Relaxed surfaces of CBi2Ca6 (P-3m1)

Miller indices refer to the conventional cell with roughly a = 7.2 Å, c = 6.1 Å. A slab's termination, or an adsorbate's site, needn't be the most stable one. Unless it was free, the lattice is the bulk crystal's, which may come from another functional.

A (0001) slab (6 Bi, 3 C and 18 Ca atoms), relaxed in r2SCAN:
27
Lattice="7.1046 0 0 -3.5523 6.1527 0 0 0 29.9529" pbc="T T F"
Ca 1.768 1.021 7.644
Ca 5.336 1.021 7.644
Ca 3.552 4.111 7.644
Bi 0 4.102 7.824
C 0 0 8.876
Ca 0 1.97 10.423
Ca -1.846 5.168 10.423
Ca 1.846 5.168 10.423
Bi 3.552 2.051 10.61
Bi 0 4.102 13.499
Ca 1.702 0.983 13.572
Ca 5.403 0.983 13.572
Ca 3.552 4.187 13.572
C 0 0 14.976
Ca 0 1.965 16.381
Ca -1.85 5.17 16.381
Ca 1.85 5.17 16.381
Bi 3.552 2.051 16.454
Bi 0 4.102 19.343
Ca 1.706 0.985 19.53
Ca 5.398 0.985 19.53
Ca 3.552 4.182 19.53
C 0 0 21.077
Bi 3.552 2.051 22.129
Ca 0 2.042 22.309
Ca -1.784 5.132 22.309
Ca 1.784 5.132 22.309

A (10-11) slab (6 Bi, 3 C and 18 Ca atoms), relaxed in r2SCAN:
27
Lattice="7.1046 0 0 3.5523 8.581 0 0 0 26.9824" pbc="T T F"
Ca 5.292 8.228 7.514
Ca 8.917 8.228 7.514
Ca 3.552 2.333 8.846
C 7.105 8.337 8.981
Bi 7.105 2.284 9.065
Ca 7.105 5.864 9.395
Bi 3.552 5.996 9.641
Ca 1.857 0.025 10.855
Ca 5.248 0.025 10.855
Ca 1.836 3.666 11.802
Ca 5.268 3.666 11.802
Bi 7.105 6.446 13.048
Ca 3.552 6.327 13.147
C 3.552 3.927 13.491
Ca 3.552 1.527 13.836
Bi 7.105 1.408 13.934
Ca 1.836 4.188 15.18
Ca 5.268 4.188 15.18
Ca 5.248 7.829 16.127
Ca 8.961 7.829 16.127
Bi 3.552 1.858 17.342
Ca 7.105 1.99 17.588
Bi 7.105 5.57 17.918
C 3.552 8.098 18.002
Ca 3.552 5.521 18.137
Ca 5.365 8.207 19.469
Ca 8.844 8.207 19.469

A (20-23) slab (14 Bi, 7 C and 42 Ca atoms), relaxed in r2SCAN with the first 27 atoms held:
63
Lattice="7.1046 0 0 3.5523 21.9957 0 0 0 28.4889" pbc="T T F"
Bi 7.105 12.394 12.44
Ca 1.86 1.396 12.529
Ca 5.245 1.396 12.529
Ca 3.552 12.515 12.451
Ca 1.692 6.453 12.613
Ca 5.412 6.453 12.613
C 3.552 14.922 12.571
Ca 3.552 17.329 12.692
Bi 7.105 17.451 12.702
Bi 3.552 20.81 14.114
Ca 7.105 20.932 14.124
C 3.552 1.343 14.244
Ca 1.692 9.812 14.203
Ca 5.412 9.812 14.203
Ca 5.245 14.869 14.286
Ca 8.964 14.869 14.286
Ca 3.552 3.75 14.365
Bi 7.105 3.872 14.375
Bi 3.552 7.23 15.787
Ca 7.105 7.352 15.797
C 7.105 9.759 15.918
Ca 5.245 18.228 15.876
Ca 8.964 18.228 15.876
Ca 1.86 1.29 15.959
Ca 5.245 1.29 15.959
Ca 7.105 12.166 16.038
Bi 3.552 12.288 16.048
Ca 5.29 20.37 7.611
Ca 8.919 20.37 7.611
Ca 7.105 17.788 9.113
C 7.105 20.239 9.08
Ca 1.828 6.704 9.27
Ca 5.277 6.704 9.27
Bi 3.552 17.823 9.318
Ca 3.552 0.783 9.386
Bi 7.105 0.674 9.591
Ca 7.105 4.037 10.65
C 7.105 6.532 10.707
Bi 3.552 4.111 10.894
Ca 5.322 15.11 10.876
Ca 8.887 15.11 10.876
Ca 5.386 20.131 10.964
Ca 8.823 20.131 10.964
Ca 7.105 9.102 11.059
Bi 3.552 8.978 11.246
Bi 7.105 15.703 17.243
Ca 3.552 15.579 17.43
Ca 1.834 4.551 17.525
Ca 5.271 4.551 17.525
Ca 1.77 9.571 17.613
Ca 5.334 9.571 17.613
Bi 7.105 20.571 17.594
C 3.552 18.15 17.782
Ca 3.552 20.645 17.839
Bi 7.105 2.012 18.898
Ca 3.552 1.903 19.103
Bi 7.105 6.858 19.171
Ca 5.38 17.977 19.219
Ca 8.829 17.977 19.219
C 3.552 4.442 19.409
Ca 3.552 6.893 19.376
Ca 1.738 4.311 20.878
Ca 5.367 4.311 20.878

A (10-12) slab (8 Bi, 4 C and 24 Ca atoms), relaxed in r2SCAN with the first 18 atoms held:
36
Lattice="7.1046 0 0 0 13.6822 0 0 0 26.4807" pbc="T T F"
Ca 1.86 10.501 10.901
Ca 5.245 10.501 10.901
Bi 3.552 2.736 11.456
Ca 0 2.855 11.481
C 0 5.23 11.895
Ca 0 7.604 12.31
Bi 3.552 7.723 12.335
Ca 1.86 13.64 12.89
Ca 5.245 13.64 12.89
Ca 1.692 4.967 13.591
Ca 5.412 4.967 13.591
Bi 0 10.884 14.146
Ca 3.552 11.004 14.171
C 3.552 13.378 14.585
Ca 3.552 2.07 14.999
Bi 0 2.19 15.024
Ca 1.692 8.107 15.579
Ca 5.412 8.107 15.579
Ca 1.725 11.215 7.632
Ca 5.38 11.215 7.632
Ca 3.552 8.444 8.716
Bi 0 8.442 8.978
C 3.552 10.868 9.04
Ca 3.552 13.36 9.704
Bi 0 13.213 9.877
Ca 1.769 5.621 10.237
Ca 5.336 5.621 10.237
Ca 1.783 12.987 16.243
Ca 5.321 12.987 16.243
Bi 3.552 5.395 16.604
Ca 0 5.247 16.777
C 0 7.74 17.44
Bi 3.552 10.166 17.502
Ca 0 10.164 17.765
Ca 1.828 7.393 18.849
Ca 5.277 7.393 18.849
